Relaxed structures: Fd-3m YPt2(110) on Fm-3m Li3Sb(110)

2 cells of YPt2(110) on 3 of Li3Sb(110), with [001] along [1-1-2]; the film is strained by +4.7% and +4.7% in the plane and −2.7% along its normal. The learned potential PET-MAD placed the film on the substrate, for up to three pairs of terminations. DFT then relaxed up to 6 Å on each side of the interface, with the rest of the substrate held and the rest of the film rigid, and the same atoms of each slab alone.

The interface (90 Li, 40 Pt, 30 Sb and 20 Y atoms), relaxed in r2SCAN+rVV10:
180
Lattice="4.6144 6.5257 0 -9.2287 6.5257 0 0 0 48" pbc="T T F"
Li 0.006 1.407 6.991
Li -4.608 5.12 6.998
Li 0.006 5.12 6.998
Li -4.608 7.933 6.991
Li 0.006 7.933 6.991
Li -4.608 11.645 6.998
Sb -6.916 6.53 7.051
Sb -2.302 6.53 7.051
Sb 2.312 6.53 7.051
Li -2.3 3.261 7.32
Li -6.914 9.786 7.32
Li -2.3 9.786 7.32
Sb -4.613 3.265 9.224
Sb 0.001 3.265 9.224
Sb -4.613 9.79 9.224
Li -6.921 4.956 9.35
Li -2.307 4.956 9.35
Li 2.308 4.956 9.35
Li -4.617 6.526 9.333
Li -0.003 6.526 9.333
Li 4.611 6.526 9.333
Li -6.92 8.098 9.351
Li -2.306 8.098 9.351
Li 2.308 8.098 9.351
Li 0 1.631 11.616
Li -2.307 3.263 11.616
Li 2.307 3.263 11.616
Li -4.614 4.894 11.616
Li 0 4.894 11.616
Sb -6.921 6.526 11.616
Sb -2.307 6.526 11.616
Sb 2.307 6.526 11.616
Li -4.614 8.157 11.616
Li 0 8.157 11.616
Li -2.307 9.789 11.616
Li -4.614 11.42 11.616
Li 0 0 13.924
Li -2.307 1.631 13.924
Sb -4.614 3.263 13.924
Sb 0 3.263 13.924
Li -6.921 4.894 13.924
Li -2.307 4.894 13.924
Li 2.307 4.894 13.924
Li -4.614 6.526 13.924
Li 0 6.526 13.924
Li -6.921 8.157 13.924
Li -2.307 8.157 13.924
Sb -4.614 9.789 13.924
Li 0 1.631 16.231
Li -2.307 3.263 16.231
Li 2.307 3.263 16.231
Li -4.614 4.894 16.231
Li 0 4.894 16.231
Sb -6.921 6.526 16.231
Sb -2.307 6.526 16.231
Sb 2.307 6.526 16.231
Li -4.614 8.157 16.231
Li 0 8.157 16.231
Li -2.307 9.789 16.231
Li -4.614 11.42 16.231
Li 0 0 18.538
Li -2.307 1.631 18.538
Sb -4.614 3.263 18.538
Sb 0 3.263 18.538
Li -6.921 4.894 18.538
Li -2.307 4.894 18.538
Li 2.307 4.894 18.538
Li -4.614 6.526 18.538
Li 0 6.526 18.538
Li -6.921 8.157 18.538
Li -2.307 8.157 18.538
Sb -4.614 9.789 18.538
Li 0 1.631 20.845
Li -2.307 3.263 20.845
Li 2.307 3.263 20.845
Li -4.614 4.894 20.845
Li 0 4.894 20.845
Sb -6.921 6.526 20.845
Sb -2.307 6.526 20.845
Sb 2.307 6.526 20.845
Li -4.614 8.157 20.845
Li 0 8.157 20.845
Li -2.307 9.789 20.845
Li -4.614 11.42 20.845
Li 0 0 23.152
Li -2.307 1.631 23.152
Sb -4.614 3.263 23.152
Sb 0 3.263 23.152
Li -6.921 4.894 23.152
Li -2.307 4.894 23.152
Li 2.307 4.894 23.152
Li -4.614 6.526 23.152
Li 0 6.526 23.152
Li -6.921 8.157 23.152
Li -2.307 8.157 23.152
Sb -4.614 9.789 23.152
Li -0.102 5.001 25.307
Li -4.781 8.163 25.274
Li 0.064 1.607 25.437
Li -4.611 11.439 25.357
Li -2.246 3.148 25.457
Li -4.61 4.824 25.459
Sb -6.922 6.413 25.522
Sb -2.377 6.599 25.51
Sb 2.311 6.568 25.468
Li -0.02 8.14 25.492
Li -2.463 9.648 25.55
Li 2.233 3.741 25.839
Sb -0.122 3.463 27.54
Li -4.724 6.784 27.505
Sb -4.679 9.671 27.503
Li -2.384 5.008 27.725
Li 0.456 6.179 27.744
Li -7.118 8.16 27.662
Li -2.08 1.562 27.855
Sb -4.482 3.188 27.924
Li -2.189 11.238 27.937
Li -4.552 12.731 27.868
Li -2.321 7.944 28.429
Li 2.264 3.981 28.979
Pt 0.338 1.944 29.616
Pt -4.335 5.362 29.585
Pt 0.584 7.75 29.71
Pt -4.133 10.81 29.755
Y -2.135 3.299 30.546
Y -6.923 6.438 30.758
Y 3.466 6.357 30.933
Pt -1.526 6.323 31.033
Y -1.114 9.688 30.959
Pt 0.621 4.45 31.147
Pt -4.024 7.702 31.06
Pt -6.16 9.475 31.223
Pt -3.754 5.209 32.148
Pt 0.724 1.882 32.17
Pt 0.896 6.937 32.152
Pt -3.659 10.214 32.203
Pt -3.946 2.832 33.527
Y -1.03 4.51 33.506
Y 2.388 4.486 33.518
Pt -8.574 6.086 33.544
Y -5.585 7.802 33.547
Y -2.175 7.757 33.463
Pt -1.573 1.336 33.574
Pt -6.145 4.644 33.562
Pt 0.774 2.042 34.786
Pt -3.84 5.305 34.786
Pt 0.778 6.932 34.787
Pt -3.836 10.195 34.787
Y -2.142 2.81 36.099
Pt 0.772 4.486 36.102
Y -6.756 6.073 36.099
Pt -1.532 6.12 36.097
Y 3.689 6.165 36.098
Pt -3.842 7.749 36.102
Pt -6.147 9.383 36.097
Y -0.925 9.428 36.098
Pt 0.787 2.05 37.454
Pt -3.827 5.313 37.454
Pt 0.764 6.924 37.452
Pt -3.85 10.187 37.452
Y 2.457 4.403 38.514
Y -0.888 4.565 38.511
Y -2.158 7.666 38.514
Y -5.503 7.828 38.511
Pt -1.536 1.225 38.636
Pt -3.844 2.855 38.641
Pt -6.151 4.487 38.636
Pt -8.459 6.118 38.641
Pt 0.615 1.827 40.291
Pt -3.999 5.09 40.291
Pt 0.92 7.148 40.292
Pt -3.694 10.411 40.292
Pt 0.78 4.489 40.796
Pt -1.535 6.105 40.796
Pt -3.835 7.752 40.796
Pt -6.149 9.368 40.796
Y -2.058 2.937 41.057
Y 3.601 6.046 41.066
Y -6.672 6.2 41.057
Y -1.013 9.309 41.066

The strained slab of Fd-3m YPt2(110) alone (40 Pt and 20 Y atoms), relaxed in r2SCAN+rVV10:
60
Lattice="4.6144 6.5257 0 -9.2287 6.5257 0 0 0 25.6" pbc="T T F"
Pt -0.062 2.026 7.126
Pt -4.678 5.291 7.125
Pt 0.526 7.765 7.13
Pt -4.087 11.027 7.13
Y -2.394 3.136 8.185
Y 3.326 6.326 8.197
Y -7.009 6.4 8.183
Y -1.289 9.59 8.197
Pt 0.485 4.479 8.603
Pt -1.607 6.414 8.604
Pt -4.129 7.742 8.603
Pt -6.221 9.676 8.603
Pt 0.755 1.98 9.578
Pt -3.86 5.243 9.577
Pt 0.839 6.991 9.577
Pt -3.776 10.255 9.577
Pt -1.574 1.355 10.949
Pt -6.189 4.617 10.949
Y -1.082 4.617 10.932
Y 2.353 4.581 10.932
Y -2.261 7.845 10.931
Y -5.696 7.88 10.932
Pt -3.962 2.871 10.95
Pt -8.576 6.134 10.95
Pt 0.746 2.076 12.186
Pt -3.869 5.339 12.186
Pt 0.75 6.967 12.187
Pt -3.865 10.229 12.187
Y -2.17 2.845 13.498
Pt 0.744 4.521 13.502
Y -6.784 6.107 13.498
Pt -1.561 6.155 13.497
Y 3.661 6.2 13.498
Pt -3.871 7.784 13.502
Pt -6.175 9.418 13.497
Y -0.954 9.462 13.498
Pt 0.759 2.085 14.854
Pt -3.856 5.348 14.854
Pt 0.736 6.959 14.852
Pt -3.879 10.222 14.852
Y 2.428 4.438 15.914
Y -0.917 4.6 15.911
Y -2.186 7.7 15.914
Y -5.531 7.863 15.911
Pt -1.565 1.259 16.035
Pt -3.873 2.89 16.041
Pt -6.179 4.522 16.035
Pt -8.487 6.153 16.041
Pt 0.587 1.862 17.691
Pt -4.028 5.125 17.691
Pt 0.892 7.183 17.692
Pt -3.723 10.446 17.692
Pt 0.751 4.523 18.196
Pt -1.563 6.14 18.196
Pt -3.863 7.786 18.196
Pt -6.178 9.402 18.196
Y -2.087 2.972 18.457
Y 3.573 6.081 18.465
Y -6.701 6.234 18.457
Y -1.042 9.344 18.465

The interface (90 Li, 40 Pt, 30 Sb and 20 Y atoms), relaxed in r2SCAN+rVV10:
180
Lattice="4.6144 6.5257 0 -9.2287 6.5257 0 0 0 48" pbc="T T F"
Li 0.006 1.407 6.585
Li -4.608 5.12 6.592
Li 0.006 5.12 6.592
Sb -6.916 6.53 6.645
Sb -2.302 6.53 6.645
Sb 2.312 6.53 6.645
Li -4.608 7.933 6.585
Li 0.006 7.933 6.585
Li -4.608 11.645 6.592
Li -2.3 3.261 6.915
Li -6.914 9.786 6.915
Li -2.3 9.786 6.915
Sb -4.613 3.265 8.819
Sb 0.001 3.265 8.819
Sb -4.613 9.79 8.819
Li -6.921 4.956 8.944
Li -2.307 4.956 8.944
Li 2.308 4.956 8.944
Li -4.617 6.526 8.927
Li -0.003 6.526 8.927
Li 4.611 6.526 8.927
Li -6.92 8.098 8.946
Li -2.306 8.098 8.946
Li 2.308 8.098 8.946
Li 0 1.631 11.211
Li -2.307 3.263 11.211
Li 2.307 3.263 11.211
Li -4.614 4.894 11.211
Li 0 4.894 11.211
Sb -6.921 6.526 11.211
Sb -2.307 6.526 11.211
Sb 2.307 6.526 11.211
Li -4.614 8.157 11.211
Li 0 8.157 11.211
Li -2.307 9.789 11.211
Li -4.614 11.42 11.211
Li 0 0 13.518
Li -2.307 1.631 13.518
Sb -4.614 3.263 13.518
Sb 0 3.263 13.518
Li -6.921 4.894 13.518
Li -2.307 4.894 13.518
Li 2.307 4.894 13.518
Li -4.614 6.526 13.518
Li 0 6.526 13.518
Li -6.921 8.157 13.518
Li -2.307 8.157 13.518
Sb -4.614 9.789 13.518
Li 0 1.631 15.825
Li -2.307 3.263 15.825
Li 2.307 3.263 15.825
Li -4.614 4.894 15.825
Li 0 4.894 15.825
Sb -6.921 6.526 15.825
Sb -2.307 6.526 15.825
Sb 2.307 6.526 15.825
Li -4.614 8.157 15.825
Li 0 8.157 15.825
Li -2.307 9.789 15.825
Li -4.614 11.42 15.825
Li 0 0 18.132
Li -2.307 1.631 18.132
Sb -4.614 3.263 18.132
Sb 0 3.263 18.132
Li -6.921 4.894 18.132
Li -2.307 4.894 18.132
Li 2.307 4.894 18.132
Li -4.614 6.526 18.132
Li 0 6.526 18.132
Li -6.921 8.157 18.132
Li -2.307 8.157 18.132
Sb -4.614 9.789 18.132
Li 0 1.631 20.439
Li -2.307 3.263 20.439
Li 2.307 3.263 20.439
Li -4.614 4.894 20.439
Li 0 4.894 20.439
Sb -6.921 6.526 20.439
Sb -2.307 6.526 20.439
Sb 2.307 6.526 20.439
Li -4.614 8.157 20.439
Li 0 8.157 20.439
Li -2.307 9.789 20.439
Li -4.614 11.42 20.439
Li 0 0 22.747
Li -2.307 1.631 22.747
Sb -4.614 3.263 22.747
Sb 0 3.263 22.747
Li -6.921 4.894 22.747
Li -2.307 4.894 22.747
Li 2.307 4.894 22.747
Li -4.614 6.526 22.747
Li 0 6.526 22.747
Li -6.921 8.157 22.747
Li -2.307 8.157 22.747
Sb -4.614 9.789 22.747
Li -0.027 1.631 24.905
Li -0.116 8.188 24.887
Li -4.771 11.403 24.91
Li 0.022 4.8 25.03
Li -4.546 4.863 24.969
Sb -6.919 6.488 25.078
Sb 2.256 6.606 25.055
Li -4.546 8.12 25.071
Li -2.277 10.14 25.122
Sb -2.307 6.439 25.24
Li -2.363 3.08 25.376
Li -6.923 9.334 25.588
Li -0.028 0.025 26.974
Li -0.06 6.805 27.024
Li 2.188 4.995 27.137
Li -2.389 8.417 27.101
Sb -0.02 9.674 27.182
Sb 0.012 3.041 27.313
Sb -4.612 10.042 27.306
Li -4.383 5.935 27.403
Li -6.887 7.353 27.71
Li -2.354 4.186 28.011
Li 2.466 7.972 28.373
Li -2.133 10.943 28.453
Pt -2.107 6.513 28.57
Pt -6.886 9.572 28.662
Y -4.062 8.199 29.931
Y 0.469 4.895 30.014
Y -0.478 8.354 30.023
Y -5.124 11.496 30.1
Pt 0.154 1.649 30.169
Pt -4.484 4.922 30.16
Pt -6.778 6.512 30.15
Pt -2.192 3.239 30.398
Pt 2.3 7.111 30.932
Pt -2.322 10.492 31.015
Pt -2.128 5.894 31.113
Pt -6.649 8.993 31.197
Y -5.045 6.491 32.546
Pt 0.11 6.628 32.544
Y -0.467 3.202 32.623
Y -3.873 3.37 32.631
Pt 2.326 4.883 32.562
Y -8.459 6.648 32.577
Pt -2.224 8.207 32.581
Pt -4.487 9.869 32.594
Pt 2.477 7.4 33.715
Pt -2.179 5.702 33.75
Pt -6.776 8.97 33.797
Pt -2.15 10.68 33.759
Pt 0.135 1.658 35.081
Pt -2.175 3.288 35.086
Pt -4.48 4.921 35.081
Y 0.742 4.966 35.082
Pt -6.79 6.55 35.086
Y -0.475 8.137 35.082
Y -3.873 8.229 35.082
Y -5.089 11.4 35.082
Pt -2.184 5.721 36.389
Pt -6.798 8.984 36.389
Pt 2.473 7.402 36.458
Pt -2.141 10.665 36.458
Y -3.839 3.372 37.542
Y -8.454 6.635 37.542
Y -0.457 3.261 37.56
Pt 2.422 4.918 37.608
Y -5.071 6.524 37.56
Pt 0.133 6.56 37.605
Pt -2.193 8.181 37.608
Pt -4.481 9.823 37.605
Pt -2.114 5.813 39.01
Pt -6.728 9.076 39.01
Pt 2.277 7.137 39.253
Pt -2.337 10.4 39.253
Pt 0.095 1.631 39.836
Pt -2.18 3.242 39.836
Pt -4.519 4.894 39.836
Pt -6.794 6.505 39.836
Y -0.349 8.32 40.2
Y -4.964 11.582 40.2
Y 0.666 4.86 40.3
Y -3.949 8.123 40.3
Pt -1.689 6.421 41.481
Pt -6.303 9.684 41.481

The strained slab of Fd-3m YPt2(110) alone (40 Pt and 20 Y atoms), relaxed in r2SCAN+rVV10:
60
Lattice="4.6144 6.5257 0 -9.2287 6.5257 0 0 0 25.92" pbc="T T F"
Pt -1.716 6.451 6.554
Pt -6.52 9.801 6.561
Y 0.624 4.913 7.788
Y -3.947 8.149 7.833
Y -0.407 8.31 7.903
Y -5.07 11.569 7.902
Pt 0.06 1.632 8.223
Pt -2.219 3.229 8.223
Pt -4.596 4.852 8.22
Pt -6.878 6.439 8.213
Pt -2.404 10.366 8.831
Pt 2.245 7.146 8.857
Pt -2.199 5.81 9.034
Pt -6.714 9.005 9.029
Pt 2.306 4.881 10.425
Pt 0.068 6.575 10.44
Y -0.494 3.26 10.474
Y -3.879 3.369 10.514
Y -5.131 6.516 10.465
Y -8.505 6.62 10.509
Pt -2.289 8.164 10.461
Pt -4.539 9.858 10.474
Pt 2.422 7.364 11.636
Pt -6.846 8.954 11.648
Pt -2.182 10.646 11.629
Pt -2.23 5.696 11.651
Pt 0.087 1.648 12.967
Pt -2.223 3.277 12.972
Pt -4.528 4.911 12.967
Y 0.693 4.956 12.968
Pt -6.838 6.54 12.972
Y -0.523 8.126 12.968
Y -3.921 8.219 12.968
Y -5.137 11.389 12.968
Pt -2.232 5.71 14.275
Pt 2.425 7.392 14.344
Pt -6.847 8.973 14.275
Pt -2.189 10.654 14.344
Y -0.505 3.251 15.447
Y -3.887 3.361 15.428
Y -5.12 6.513 15.447
Y -8.502 6.624 15.428
Pt 2.374 4.908 15.494
Pt 0.085 6.55 15.491
Pt -2.241 8.171 15.494
Pt -4.53 9.812 15.491
Pt -2.162 5.803 16.896
Pt -6.776 9.066 16.896
Pt 2.229 7.127 17.139
Pt -2.385 10.389 17.139
Pt 0.047 1.621 17.722
Pt -2.228 3.232 17.722
Pt -4.567 4.884 17.722
Pt -6.842 6.494 17.722
Y -0.397 8.309 18.086
Y -5.012 11.572 18.086
Y 0.618 4.85 18.186
Y -3.997 8.113 18.186
Pt -1.737 6.411 19.367
Pt -6.351 9.674 19.367

The interface (90 Li, 40 Pt, 30 Sb and 20 Y atoms), relaxed in r2SCAN+rVV10:
180
Lattice="4.6144 6.5257 0 -9.2287 6.5257 0 0 0 48" pbc="T T F"
Li 0.006 1.407 6.696
Li -4.608 5.12 6.703
Li 0.006 5.12 6.703
Li -4.608 7.933 6.696
Li 0.006 7.933 6.696
Li -4.608 11.645 6.703
Sb -6.916 6.53 6.756
Sb -2.302 6.53 6.756
Sb 2.312 6.53 6.756
Li -2.3 3.261 7.026
Li -6.914 9.786 7.026
Li -2.3 9.786 7.026
Sb -4.613 3.265 8.93
Sb 0.001 3.265 8.93
Sb -4.613 9.79 8.93
Li -4.617 6.526 9.038
Li -0.003 6.526 9.038
Li 4.611 6.526 9.038
Li -6.921 4.956 9.055
Li -2.307 4.956 9.055
Li 2.308 4.956 9.055
Li -6.92 8.098 9.057
Li -2.306 8.098 9.057
Li 2.308 8.098 9.057
Li 0 1.631 11.322
Li -2.307 3.263 11.322
Li 2.307 3.263 11.322
Li -4.614 4.894 11.322
Li 0 4.894 11.322
Sb -6.921 6.526 11.322
Sb -2.307 6.526 11.322
Sb 2.307 6.526 11.322
Li -4.614 8.157 11.322
Li 0 8.157 11.322
Li -2.307 9.789 11.322
Li -4.614 11.42 11.322
Li 0 0 13.629
Li -2.307 1.631 13.629
Sb -4.614 3.263 13.629
Sb 0 3.263 13.629
Li -6.921 4.894 13.629
Li -2.307 4.894 13.629
Li 2.307 4.894 13.629
Li -4.614 6.526 13.629
Li 0 6.526 13.629
Li -6.921 8.157 13.629
Li -2.307 8.157 13.629
Sb -4.614 9.789 13.629
Li 0 1.631 15.936
Li -2.307 3.263 15.936
Li 2.307 3.263 15.936
Li -4.614 4.894 15.936
Li 0 4.894 15.936
Sb -6.921 6.526 15.936
Sb -2.307 6.526 15.936
Sb 2.307 6.526 15.936
Li -4.614 8.157 15.936
Li 0 8.157 15.936
Li -2.307 9.789 15.936
Li -4.614 11.42 15.936
Li 0 0 18.243
Li -2.307 1.631 18.243
Sb -4.614 3.263 18.243
Sb 0 3.263 18.243
Li -6.921 4.894 18.243
Li -2.307 4.894 18.243
Li 2.307 4.894 18.243
Li -4.614 6.526 18.243
Li 0 6.526 18.243
Li -6.921 8.157 18.243
Li -2.307 8.157 18.243
Sb -4.614 9.789 18.243
Li 0 1.631 20.551
Li -2.307 3.263 20.551
Li 2.307 3.263 20.551
Li -4.614 4.894 20.551
Li 0 4.894 20.551
Sb -6.921 6.526 20.551
Sb -2.307 6.526 20.551
Sb 2.307 6.526 20.551
Li -4.614 8.157 20.551
Li 0 8.157 20.551
Li -2.307 9.789 20.551
Li -4.614 11.42 20.551
Li 0 0 22.858
Li -2.307 1.631 22.858
Sb -4.614 3.263 22.858
Sb 0 3.263 22.858
Li -6.921 4.894 22.858
Li -2.307 4.894 22.858
Li 2.307 4.894 22.858
Li -4.614 6.526 22.858
Li 0 6.526 22.858
Li -6.921 8.157 22.858
Li -2.307 8.157 22.858
Sb -4.614 9.789 22.858
Li 0.054 4.851 25.019
Li -0.062 8.2 25.019
Li -0.062 1.635 25.138
Li -4.56 4.895 25.139
Sb -2.279 6.442 25.168
Sb -6.926 6.527 25.22
Sb 2.272 6.61 25.171
Li -4.534 8.087 25.151
Li -4.702 11.49 25.15
Li -6.918 9.467 25.306
Li -2.317 10.114 25.312
Li -2.314 3.263 25.529
Li -0.007 6.525 27.039
Li 2.323 4.907 27.214
Li -2.34 8.142 27.214
Sb -0.028 3.377 27.37
Sb 0.009 9.677 27.369
Sb -4.623 9.789 27.403
Li -5.276 6.228 27.566
Li -8.594 6.821 27.558
Li -2.465 4.997 28.134
Li 2.443 8.057 28.134
Li -6.997 8.756 28.392
Li -2.253 10.819 28.394
Pt -0.034 1.572 30.046
Pt -4.603 4.955 30.05
Pt -6.933 6.525 30.029
Y -4.107 8.113 30.043
Y -5.143 11.473 30.044
Y 0.447 4.792 30.062
Y -0.47 8.263 30.063
Pt -2.318 3.263 30.261
Pt -2.192 5.966 30.795
Pt 2.173 7.088 30.799
Pt -6.859 9.076 30.933
Pt -2.391 10.498 30.934
Pt -4.626 9.788 32.423
Y -0.671 3.153 32.539
Y -3.975 3.384 32.538
Pt 2.267 4.872 32.468
Y -5.259 6.423 32.496
Pt -0.013 6.526 32.471
Y -8.614 6.64 32.499
Pt -2.291 8.181 32.47
Pt -2.364 5.68 33.575
Pt 2.327 7.38 33.578
Pt -6.919 8.941 33.639
Pt -2.344 10.646 33.639
Pt -0.009 1.632 34.959
Pt -2.318 3.261 34.964
Pt -4.623 4.895 34.959
Y 0.598 4.94 34.96
Pt -6.933 6.524 34.964
Y -0.618 8.11 34.96
Y -4.016 8.203 34.96
Y -5.232 11.373 34.96
Pt -2.317 5.711 36.274
Pt 2.302 7.338 36.275
Pt -6.931 8.973 36.274
Pt -2.313 10.601 36.275
Y -4.124 3.345 37.54
Y -0.686 3.31 37.541
Pt 2.179 4.872 37.513
Y -8.739 6.608 37.54
Y -5.3 6.572 37.541
Pt -0.027 6.644 37.515
Pt -2.435 8.135 37.513
Pt -4.642 9.907 37.515
Pt -2.225 5.722 38.869
Pt 2.315 7.251 38.872
Pt -6.839 8.985 38.869
Pt -2.3 10.514 38.872
Pt -0.041 1.819 39.88
Pt -2.505 3.228 39.88
Pt -4.655 5.082 39.88
Pt -7.119 6.491 39.88
Y 0.179 5.037 40.418
Y -4.435 8.299 40.418
Y -0.86 8.446 40.4
Y -5.474 11.709 40.4
Pt 2.104 3.18 41.33
Pt -2.51 6.443 41.33
Pt 1.523 7.259 41.328
Pt -3.092 10.522 41.328

The strained slab of Fd-3m YPt2(110) alone (40 Pt and 20 Y atoms), relaxed in r2SCAN+rVV10:
60
Lattice="4.6144 6.5257 0 -9.2287 6.5257 0 0 0 25.6" pbc="T T F"
Y 0.495 4.81 7.181
Y -4.118 8.073 7.18
Y -0.531 8.25 7.18
Y -5.147 11.514 7.18
Pt -0.016 1.636 7.393
Pt -2.328 3.263 7.393
Pt -4.63 4.903 7.393
Pt -6.942 6.526 7.392
Pt -2.175 5.915 7.946
Pt 2.148 7.138 7.946
Pt -6.791 9.177 7.946
Pt -2.464 10.401 7.946
Pt 2.285 4.896 9.574
Pt -0.017 6.534 9.574
Pt -2.329 8.159 9.574
Pt -4.631 9.797 9.572
Y -0.662 3.174 9.68
Y -3.992 3.363 9.68
Y -5.276 6.441 9.68
Y -8.605 6.622 9.68
Pt -2.344 5.689 10.736
Pt 2.305 7.373 10.736
Pt -6.958 8.952 10.736
Pt -2.311 10.636 10.736
Pt -0.012 1.633 12.095
Pt -2.322 3.263 12.1
Pt -4.626 4.896 12.095
Y 0.595 4.941 12.095
Pt -6.936 6.525 12.1
Y -0.621 8.112 12.096
Y -4.02 8.204 12.095
Y -5.236 11.375 12.096
Pt -2.32 5.712 13.409
Pt 2.298 7.34 13.41
Pt -6.934 8.975 13.409
Pt -2.316 10.602 13.41
Pt 2.176 4.873 14.649
Pt -2.438 8.136 14.649
Y -4.128 3.346 14.676
Y -0.689 3.311 14.677
Y -8.742 6.609 14.676
Y -5.304 6.574 14.677
Pt -0.031 6.646 14.65
Pt -4.645 9.908 14.65
Pt -2.228 5.723 16.005
Pt 2.311 7.252 16.008
Pt -6.843 8.986 16.005
Pt -2.303 10.515 16.008
Pt -0.044 1.82 17.015
Pt -2.508 3.229 17.016
Pt -4.659 5.083 17.015
Pt -7.123 6.492 17.016
Y -0.863 8.447 17.536
Y -5.478 11.71 17.536
Y 0.176 5.038 17.554
Y -4.438 8.301 17.554
Pt 2.1 3.181 18.465
Pt -2.514 6.444 18.465
Pt 1.519 7.261 18.463
Pt -3.095 10.524 18.463
